Orthorhombic K3NbO2SeS from first principles

This crystal was built from K3NbO2S2 (Fmm2; itself a constructed crystal) by replacing 50% of the S by Se in an ordered pattern, then rearranging the Se and S atoms into a pattern of space group Cmm2.

Method
VASP relaxed the cell in HSE06, with PBE PAW potentials (O, S, K_sv, Se, Nb_sv), a 520 eV cutoff, Gaussian smearing of 0.02 eV, 25% exact exchange screened at 0.2 1/Å, and energies, forces and stresses corrected to twice the k-points along each axis by r2SCAN's change. A copy was also relaxed with r2SCAN (VASP).

Computing times, on virtual CPUs of a shared Intel Xeon server
Method | k-points | One run
HSE06 (VASP) | 2×2×2 | 9 min on 16 CPUs
r2SCAN (VASP) | 4×4×3 | 4.6 min on 6 CPUs
LAK (VASP) | 4×4×3 | 8.1 min on 4 CPUs
mTASK (VASP) | 4×4×3 | 51 min on 2 CPUs
HSE12s (VASP) | 2×2×2 | 6.2 min on 16 CPUs
One run is the wall time to compute the 16-atom cell from scratch, at fixed geometry with those k-points, plus any analysis of its bands, orbitals and charges, which differs between methods. Semilocal runs correct the energies, forces and stresses of HSE06 (VASP) for a coarse k-mesh, and a single run's time leaves them out.

A machine-learned potential finds that this structure, once disturbed, distorts and gains at least 12 meV per atom. The formation energy's elemental references include the S8 molecule. The HSE06 k-mesh is coarse, which can put its gap about 0.05 eV off.

Structure
data_K3NbO2SeS
_symmetry_space_group_name_H-M 'Cmm2'
_symmetry_Int_Tables_number 35
_cell_length_a 9.449
_cell_length_b 10.508
_cell_length_c 9.374
_cell_angle_alpha 90
_cell_angle_beta 90
_cell_angle_gamma 90
loop_
_atom_site_label
_atom_site_fract_x
_atom_site_fract_y
_atom_site_fract_z
O1 0.1489 0 0.2454
O2 0.3503 0 0.7613
Se1 0 0.1998 0.4988
S1 0 0.3044 0.9988
K1 0 0 0.9926
K2 0 0.5 0.5077
K3 0.25 0.25 0.744
K4 0.25 0.25 0.2281
Nb1 0 0 0.3618
Nb2 0 0.5 0.8775

Properties
Property | HSE06 | r2SCAN
Band gap (eV) | 3.92 | 3.29
Formation energy (eV/atom) | −1.829 | −1.937
Volume per atom (Å³) | 29.09 | 28.23
Harmonic-mean electron mass (m_e) | n/a | 1.401

In HSE06 the gap is indirect; the valence edge is mainly Se p and S p; the conduction edge is mainly Nb d. The machine-learned potential MACE-MPA-0+D3(BJ) has no result, as it relaxes the crystal to another structure.